Relaxed point defects in Ti19N21 (Cm)

Each is one defect in a periodic cell, named by the atoms that it adds and removes. Nearby atoms may have rearranged, and its site needn't be the most stable one. Unless it was free, the lattice is the bulk crystal's, which may come from another functional.

One interstitial H atom (HN42Ti38), relaxed in r2SCAN with the lattice free:
81
Lattice="-4.6851 0 8.2009 -7.6143 -6.3144 -0.0005 15.2285 0 0.001" pbc="T T T"
H -6.81 -6.302 0.162
N -4.588 -6.302 0.586
Ti 2.885 -6.302 0.566
Ti -4.865 -4.307 0.564
N 2.911 -4.169 0.584
N 10.525 -2.12 0.585
Ti 2.749 -1.982 0.564
N -1.785 -6.302 1.14
Ti 5.95 -6.302 1.141
Ti -1.753 -4.146 1.136
Ti 5.861 -2.143 1.136
N 5.74 -4.196 1.214
N -1.875 -2.093 1.214
N 1.138 -6.302 1.737
Ti 1.094 -4.197 1.686
Ti 8.708 -2.092 1.686
N 8.817 -4.119 1.818
N 1.202 -2.17 1.817
N -3.553 -4.199 2.314
N 4.062 -2.09 2.314
Ti -3.59 -6.302 2.368
N 4.047 -6.302 2.369
Ti 4.008 -4.2 2.378
Ti -3.606 -2.089 2.378
Ti 7.098 -4.26 2.783
Ti -0.516 -2.029 2.783
N -8.277 -6.302 2.928
Ti -0.615 -6.302 2.89
N -0.634 -4.167 2.895
N 6.98 -2.122 2.895
Ti 2.256 -6.302 3.498
Ti -5.295 -4.236 3.506
N 2.312 -4.199 3.529
Ti 2.319 -2.054 3.507
N 9.926 -2.09 3.529
N -5.215 -6.302 3.573
N -2.355 -6.302 4.086
Ti -2.369 -4.176 4.101
N 5.228 -4.208 4.104
N -2.386 -2.081 4.104
Ti 5.246 -2.113 4.102
Ti 5.193 -6.302 4.185
Ti -6.993 -6.302 4.545
N -7.046 -4.202 4.645
Ti 0.564 -4.185 4.602
N 0.568 -2.088 4.645
Ti 8.178 -2.104 4.602
N 0.544 -6.302 4.667
Ti -4.07 -6.302 5.345
N 3.446 -6.302 5.259
N -4.098 -4.169 5.281
N 3.517 -2.12 5.281
Ti 3.517 -4.249 5.448
Ti -4.097 -2.041 5.448
N -8.713 -6.302 5.783
Ti -1.168 -6.302 5.82
Ti 6.434 -4.256 5.837
Ti -1.181 -2.034 5.836
N -1.175 -4.198 5.856
N 6.439 -2.092 5.857
N -5.872 -6.302 6.423
N 1.68 -4.193 6.366
N -5.934 -2.096 6.366
Ti 1.828 -6.302 6.523
Ti -5.829 -4.174 6.468
Ti 1.785 -2.115 6.469
N -2.917 -6.302 7.037
N 4.763 -4.118 6.965
N -2.851 -2.172 6.965
Ti -2.977 -4.181 7.068
Ti 4.638 -2.109 7.069
Ti -7.673 -6.302 7.55
N -0.001 -6.302 7.621
N -7.646 -4.196 7.603
Ti 0.056 -4.191 7.608
N -0.032 -2.093 7.603
Ti 7.671 -2.098 7.608
Ti -4.701 -6.302 8.198
N 2.733 -6.302 8.171
N -4.722 -4.234 8.183
N 2.892 -2.055 8.183
